Relaxed structures from a DFT study of these cases:
- bulk wurtzite Al0.75Sc0.25N; ordered alloy with zigzag chains of the rarer cation, stress-free
- bulk bcc W; stress-free
- a shorted capacitor of wurtzite Al0.75Sc0.25N (0001) between W(110) electrodes; 8 cation planes thick, ordered alloy with zigzag chains of the rarer cation, bcc W strained to fit the film, abrupt single-domain model

They can include metastable forms, forms that only their symmetry keeps from distorting, and reference structures, such as a clean host or a free molecule. Many lattices were held, and may come from another functional. Learned potentials proposed many of the starting structures, and made any amorphous part.

A periodic stack of film and electrode (48 Al, 64 N, 16 Sc and 55 W atoms), relaxed in r2SCAN+rVV10 with its third lattice vector free:
183
Lattice="6.4267 0 0 -0.0649 11.1686 0 -2.1717 1.6997 32.0289" pbc="T T T"
Al 1.464 8.422 0.019
Al 4.689 8.432 0.005
N 1.628 2.939 1.749
N 0.095 5.528 1.783
N 3.269 11.126 1.834
N 4.825 2.824 1.856
N 1.558 8.396 1.895
N 4.735 8.556 1.892
N 3.075 5.554 2.014
N -0.11 11.179 2.01
Al 0.026 3.758 2.411
Sc 4.817 6.564 2.363
Sc 1.677 0.997 2.475
Al 4.815 0.958 2.463
Al 3.204 3.733 2.45
Al 1.537 6.542 2.472
Al -0.074 9.331 2.458
Al 3.156 9.344 2.485
N 4.692 1.02 4.334
N 3.19 3.599 4.32
N -0.014 3.736 4.327
N 1.44 6.61 4.339
N -0.059 9.208 4.337
N 3.134 9.34 4.383
N 4.857 6.582 4.498
N 1.68 1.006 4.563
Al 4.793 2.806 4.937
Sc 3.125 5.577 4.914
Al 1.591 2.846 4.987
Al -0.022 5.596 4.956
Al 1.528 8.397 4.954
Al 4.764 8.421 4.952
Sc -0.124 11.162 4.954
Al 3.168 11.182 4.995
N 0.082 5.536 6.828
N 4.769 8.543 6.831
N 4.814 2.825 6.852
N 1.586 2.962 6.851
N 1.558 8.408 6.865
N 3.27 11.13 6.862
N 3.099 5.566 7.027
N -0.143 11.151 7.057
Sc 4.837 6.575 7.427
Sc 1.656 0.994 7.456
Al 4.796 0.977 7.489
Al 3.195 3.729 7.473
Al -0.011 3.762 7.463
Al 1.542 6.553 7.468
Al -0.057 9.307 7.484
Al 3.173 9.338 7.457
N 3.191 3.604 9.341
N 1.439 6.61 9.341
N 4.694 1.032 9.357
N -0.035 3.748 9.373
N -0.055 9.192 9.357
N 3.152 9.324 9.368
N 4.862 6.587 9.527
N 1.677 1.003 9.567
Sc 3.124 5.58 9.917
Al 4.783 2.815 9.972
Al 1.586 2.851 9.989
Al -0.019 5.603 9.99
Al 1.544 8.388 9.965
Al 4.768 8.417 9.987
Sc -0.126 11.158 9.956
Al 3.171 11.176 9.982
N 3.283 11.115 11.849
N 4.803 2.831 11.883
N 1.587 2.972 11.859
N 0.076 5.548 11.868
N 1.577 8.4 11.877
N 4.773 8.525 11.859
N 3.092 5.564 12.001
N -0.142 11.14 12.069
Sc 1.67 0.994 12.417
Al 4.794 0.975 12.489
Al -0.01 3.761 12.477
Al 3.185 3.75 12.499
Al 1.559 6.544 12.492
Sc 4.81 6.557 12.469
Al -0.044 9.29 12.485
Al 3.185 9.339 12.474
N 4.695 1.043 14.356
N -0.03 3.743 14.39
N 3.187 3.656 14.379
N 1.481 6.593 14.372
N -0.034 9.162 14.355
N 3.172 9.33 14.391
N 1.711 1.019 14.509
N 4.826 6.552 14.576
Sc -0.094 11.168 14.882
Al 1.593 2.836 14.997
Al 4.778 2.819 14.973
Al -0.013 5.601 14.985
Al 1.569 8.387 14.97
Al 4.791 8.403 14.997
Al 3.178 11.196 14.999
Sc 3.11 5.57 15.118
N 0.119 5.556 16.843
N 4.795 2.835 16.891
N 1.589 2.947 16.882
N 1.609 8.409 16.9
N 4.82 8.503 16.863
N 3.275 11.136 16.882
N -0.127 11.158 16.942
N 3.099 5.558 17.319
Al 4.829 0.958 17.513
Al -0.019 3.769 17.489
Al -0.024 9.34 17.497
Al 3.244 9.338 17.47
Sc 1.629 0.98 17.571
Al 3.179 3.681 17.639
Sc 4.909 6.55 17.593
Al 1.535 6.595 17.597
W 2.919 5.557 19.958
W 1.172 3.486 20.132
W 2.282 8.642 20.118
W 4.031 10.644 20.142
W -0.573 1.473 20.209
W 3.516 2.46 20.181
W -1.149 4.5 20.184
W 0.558 6.584 20.208
W 4.651 7.663 20.242
W -0.04 9.664 20.275
W 1.698 11.64 20.369
W -0.874 3.024 22.44
W 3.204 4.053 22.419
W 0.875 5.052 22.421
W -1.499 6.065 22.435
W 2.598 7.084 22.433
W 1.477 2.027 22.5
W 0.264 8.102 22.482
W 4.33 9.118 22.474
W 2.002 10.115 22.517
W -0.354 11.15 22.526
W 3.755 12.163 22.512
W 1.155 3.536 24.747
W -1.185 4.551 24.739
W 2.902 5.568 24.737
W 0.563 6.578 24.746
W -0.582 1.505 24.784
W 3.51 2.525 24.764
W 4.645 7.597 24.755
W 2.309 8.612 24.782
W -0.041 9.627 24.801
W 4.038 10.638 24.799
W 1.694 11.652 24.792
W -0.885 3.024 27.047
W 3.162 4.053 27.029
W 0.863 5.045 27.036
W -1.49 6.063 27.002
W 0.284 8.124 27.05
W 1.447 2.021 27.056
W 2.609 7.089 27.053
W 4.362 9.117 27.1
W 2.012 10.135 27.121
W -0.352 11.142 27.093
W 3.725 12.157 27.051
W -1.297 4.592 29.193
W 0.591 6.455 29.192
W -0.67 1.647 29.284
W 3.351 2.556 29.254
W 2.915 5.587 29.346
W -1.683 7.617 29.261
W 1.625 11.614 29.317
W 2.402 8.549 29.433
W -0.007 9.556 29.428
W 4.043 10.743 29.472
W 1.045 3.546 29.705
N 1.16 5.304 31.18
N 2.514 2.753 31.331
N -0.835 8.386 31.256
N -0.325 2.692 31.36
N 4.257 5.39 31.356
N 0.92 11.001 31.41
N 4.127 10.896 31.55
N 2.591 8.325 31.672
Sc -2.156 1.729 31.874
Al -0.527 4.525 31.915
Sc 0.866 7.319 31.886
Al 4.149 7.319 31.939
Al 2.707 4.494 32.011
Al 1.029 12.825 31.998
